Relaxed point defects in Cu2TiS4 (Imma)

Each is one defect in a periodic cell, named by the atoms that it adds and removes. Nearby atoms may have rearranged, and its site needn't be the most stable one. Unless it was free, the lattice is the bulk crystal's, which may come from another functional.

One S vacancy (Cu16S31Ti8), relaxed in r2SCAN:
55
Lattice="-6.6581 6.8675 0 6.6581 6.8675 0 0 0 -10.8844" pbc="T T T"
S -1.348 1.717 -10.813
S -1.422 8.584 -10.692
S 1.497 8.584 -10.695
Cu -0.216 3.634 -10.334
Cu 6.442 6.667 -10.334
Cu 3.301 5.119 -9.791
Cu -3.357 5.183 -9.791
Ti -1.577 1.717 -8.458
S -3.366 6.946 -8.359
S 3.341 6.902 -8.373
S -3.366 10.223 -8.359
S 3.341 10.267 -8.373
Ti 1.748 8.584 -8.198
S 0.064 3.389 -8.066
S -6.594 6.912 -8.066
Ti -1.592 8.584 -8.108
S 0.002 6.895 -8.024
S 0.002 10.274 -8.024
Ti -4.879 8.584 -7.746
Cu 0.031 5.159 -6.562
Cu 0.031 12.009 -6.562
S 4.805 8.584 -5.766
S -1.797 8.584 -5.643
S 1.859 8.584 -5.649
Cu 3.346 3.452 -5.474
Cu -3.312 6.85 -5.474
Cu 3.329 6.876 -5.486
Cu 3.329 10.292 -5.486
S -4.806 8.584 -5.422
S -1.843 5.128 -5.304
S 4.815 5.174 -5.304
S -4.817 5.136 -5.22
S 1.841 5.166 -5.22
Cu -0.146 1.717 -4.337
Cu 0.028 8.584 -4.336
S -0.028 3.466 -2.921
S -0.014 6.822 -2.907
S -0.014 10.347 -2.907
S -0.028 13.703 -2.921
Ti -1.722 5.108 -2.762
Ti 4.936 5.194 -2.762
Ti 1.575 5.132 -2.656
Ti 1.575 12.037 -2.656
S 3.304 3.488 -2.614
S -3.354 6.813 -2.614
S -3.354 3.475 -2.529
S 3.304 6.827 -2.529
Cu -2.795 8.584 -1.48
Cu 3.353 8.584 -1.108
S -1.585 5.235 -0.266
S -1.585 11.934 -0.266
S 1.433 5.065 -0.151
S 1.433 12.104 -0.151
Cu 0.013 6.847 -0.018
Cu 0.013 10.322 -0.018

One Cu vacancy (Cu15S32Ti8), relaxed in r2SCAN:
55
Lattice="-6.6581 6.8675 0 6.6581 6.8675 0 0 0 -10.8844" pbc="T T T"
S -1.483 8.584 -10.704
S 1.483 8.584 -10.704
S -1.476 1.717 -10.641
S 1.476 1.717 -10.641
Cu -3.329 5.151 -9.787
Cu 3.329 5.151 -9.787
S -3.319 6.903 -8.349
S 3.319 6.903 -8.349
S -3.319 10.265 -8.349
S 3.319 10.265 -8.349
Ti -1.656 8.584 -8.211
Ti 1.656 8.584 -8.211
Ti -4.981 8.584 -8.053
Ti 4.981 8.584 -8.053
S 0 6.904 -7.972
S 0 10.265 -7.972
S 0 0.051 -7.94
S 0 3.382 -7.94
Cu 0 5.151 -6.532
Cu 0 12.018 -6.532
S -1.835 8.584 -5.664
S 1.835 8.584 -5.664
S -4.713 8.584 -5.613
S 4.713 8.584 -5.613
Cu -3.288 6.855 -5.491
Cu 3.288 6.855 -5.491
Cu -3.288 10.314 -5.491
Cu 3.288 10.314 -5.491
S -1.847 5.125 -5.243
S 1.847 5.125 -5.243
S -4.811 5.177 -5.243
S 4.811 5.177 -5.243
Cu 0 8.584 -4.34
S 0 6.81 -2.927
S 0 10.359 -2.927
S 0 3.446 -2.815
S 0 13.722 -2.815
Ti -1.638 5.096 -2.72
Ti 1.638 5.096 -2.72
Ti -5.02 5.205 -2.72
Ti 5.02 5.205 -2.72
S -3.351 3.482 -2.509
S 3.351 3.482 -2.509
S -3.307 6.82 -2.509
S 3.307 6.82 -2.509
Cu -3.363 8.584 -1.089
Cu 3.363 8.584 -1.089
S -1.483 5.15 -0.193
S 1.483 5.15 -0.193
S -1.483 12.018 -0.193
S 1.483 12.018 -0.193
Cu 0 0.011 -0.052
Cu 0 3.423 -0.052
Cu 0 6.864 -0.006
Cu 0 10.304 -0.006
